Relaxed surfaces of Se16Cu27 (Pm)

Miller indices refer to the conventional cell with roughly a = 8.2 Å, b = 8.4 Å, c = 10.9 Å, beta = 90.1°. A slab's termination, or an adsorbate's site, needn't be the most stable one. Unless it was free, the lattice is the bulk crystal's, which may come from another functional.

A (011) slab (54 Cu and 32 Se atoms), relaxed in r2SCAN with the first 31 atoms held:
86
Lattice="8.2991 0 0 0.0716 13.6673 0 0 0 26.6798" pbc="T T F"
Se 8.29 4.445 11.683
Se 4.071 11.255 11.722
Cu 6.513 2.908 11.823
Cu 5.901 9.784 11.779
Se 6.329 0.54 12.015
Se 1.628 0.609 11.962
Se 4.301 3.938 12.005
Se 2.525 7.385 12.006
Se 6.125 7.411 11.986
Se 8.16 10.737 12.15
Cu 3.956 0.061 12.381
Cu 0.18 6.921 12.362
Cu 2.723 2.437 13.012
Cu 4.337 6.11 12.982
Cu 1.539 9.287 13.008
Cu 8.251 12.967 12.964
Cu 7.376 8.806 13.668
Cu 5.153 1.838 13.756
Cu 8.189 4.639 14.109
Cu 4.325 11.41 14.157
Cu 4.06 4.011 14.59
Se 4 0.053 14.941
Se 8.29 6.931 14.929
Se 6.446 3.283 15.147
Se 1.745 3.356 15.091
Se 2.412 10.193 15.089
Se 6.086 10.11 15.152
Se 4.301 6.488 15.334
Se 8.16 13.173 15.33
Cu 1.749 0.898 15.397
Cu 2.206 7.716 15.374
Se 8.111 2.087 8.09
Se 3.954 8.765 8.143
Se 6.608 12.075 8.248
Se 6.024 5.429 8.35
Se 4.203 1.633 8.476
Se 2.068 12.039 8.464
Cu 4.351 12.819 8.53
Cu 2.087 2.705 8.648
Se 2.102 5.13 8.618
Se 8.132 8.278 8.579
Cu 3.987 6.503 8.821
Cu 1.766 9.64 8.811
Cu 0.187 13.493 8.75
Cu 5.217 10.421 9.228
Cu 4.311 3.989 9.272
Cu 7.009 3.694 9.515
Cu 5.878 8.043 9.634
Cu 2.476 0.464 9.738
Cu 6.322 1.196 9.665
Cu 1.595 7.221 9.799
Cu 7.731 10.327 9.779
Cu 7.528 6.222 10.094
Cu 0.4 1.959 10.425
Cu 5.841 12.405 10.519
Cu 3.575 8.973 10.552
Cu 1.76 11.227 10.73
Cu 2.218 4.043 10.824
Cu 4.29 8.945 16.325
Cu 5.853 12.518 16.332
Cu 7.795 1.648 16.389
Cu 2.496 5.309 16.429
Cu 6.61 5.764 16.364
Cu 1.667 12.079 16.469
Cu 1.402 9.5 17.066
Cu 3.614 0.034 17.327
Cu 0.394 6.963 17.327
Cu 1.992 2.827 17.467
Cu 6.005 3.235 17.515
Cu 6.434 10.081 17.511
Cu 2.784 7.502 17.839
Cu 1.172 0.465 17.874
Cu 6.023 0.826 18.079
Cu 6.277 7.674 18.121
Cu 8.194 4.441 18.217
Cu 4.266 11.212 18.216
Cu 3.93 4.408 18.308
Cu 0.163 11.318 18.365
Se 4.031 2.061 18.612
Se 6.066 5.416 18.724
Se 8.085 2.11 18.787
Se 1.902 5.531 18.809
Se 4.344 8.9 18.805
Se 8.244 8.906 18.752
Se 6.327 12.276 18.773
Se 2.273 12.276 18.866

A (010) slab (54 Cu and 32 Se atoms), relaxed in r2SCAN with the first 31 atoms held:
86
Lattice="8.2991 0 0 0.0716 10.8506 0 0 0 29.4803" pbc="T T F"
Cu 1.539 0.656 11.898
Cu 5.224 5.138 11.928
Se 4.373 7.87 12.042
Se 0.063 8.468 11.989
Se 8.16 2.329 12.097
Se 4.071 3 12.073
Cu 7.448 10.723 12.128
Cu 2.794 6.066 12.154
Cu 6.584 7.162 12.813
Cu 2.278 8.821 12.82
Se 6.086 0.005 14.1
Se 2.412 0.109 14.1
Cu 4.325 1.643 14.1
Cu 8.251 3.604 14.1
Cu 4.027 4.563 14.1
Se 6.401 5.166 14.1
Se 1.7 5.253 14.1
Cu 0.553 7.33 14.1
Cu 4.394 9.321 14.1
Cu 6.584 7.162 15.388
Cu 2.278 8.821 15.38
Cu 2.794 6.066 16.046
Se 8.16 2.329 16.103
Se 4.071 3 16.128
Cu 7.448 10.723 16.072
Se 4.373 7.87 16.159
Se 0.063 8.468 16.211
Cu 1.539 0.656 16.303
Cu 5.224 5.138 16.272
Cu 5.901 1.798 16.976
Cu 1.82 3.394 17.003
Se 8.233 2.333 7.542
Se 4.08 3.087 7.489
Se 4.249 7.674 7.685
Se 0.066 8.545 7.734
Cu 7.813 0.007 7.929
Cu 3.649 5.395 7.881
Cu 6.062 1.846 8.543
Cu 1.911 3.556 8.508
Cu 2.286 8.678 8.616
Cu 6.419 7.386 8.686
Cu 5.447 4.144 9.099
Cu 1.293 1.296 9.184
Cu 3.785 2.033 9.66
Cu 7.902 3.291 9.78
Cu 0.391 7.301 9.803
Cu 4.616 8.916 9.793
Se 2.009 5.505 9.917
Se 6.289 10.679 9.856
Cu 4.348 6.421 9.972
Cu 0.433 9.881 10.013
Se 2.862 10.651 10.102
Se 6.885 5.516 10.236
Cu 1.852 3.221 11.032
Cu 5.917 1.871 11.107
Se 1.768 5.524 18.152
Cu 8.144 7.097 18.186
Cu 4.367 9.062 18.205
Se 2.592 10.699 18.234
Se 6.444 5.432 18.276
Cu 4.133 6.264 18.301
Cu 0.278 10.059 18.305
Se 6.2 10.658 18.253
Cu 3.665 2.003 18.435
Cu 7.761 3.359 18.352
Cu 6.027 1.839 19.599
Cu 1.939 3.504 19.596
Se 4.056 7.802 20.214
Se 8.212 8.439 20.167
Cu 2.02 0.931 20.302
Cu 2.395 5.93 20.393
Se 8.312 2.334 20.489
Cu 6.263 4.399 20.463
Se 4.212 2.995 20.592
Cu 6.771 10.397 20.556
Cu 2.015 8.939 21.077
Cu 0.46 4.437 21.479
Cu 4.575 0.837 21.569
Cu 4.454 5.97 21.841
Cu 6.259 7.95 21.795
Cu 0.434 6.91 21.906
Cu 4.161 9.293 22.127
Se 2.442 10.84 22.427
Se 6.691 5.64 22.482
Se 2.202 5.579 22.719
Se 6.173 10.219 22.785
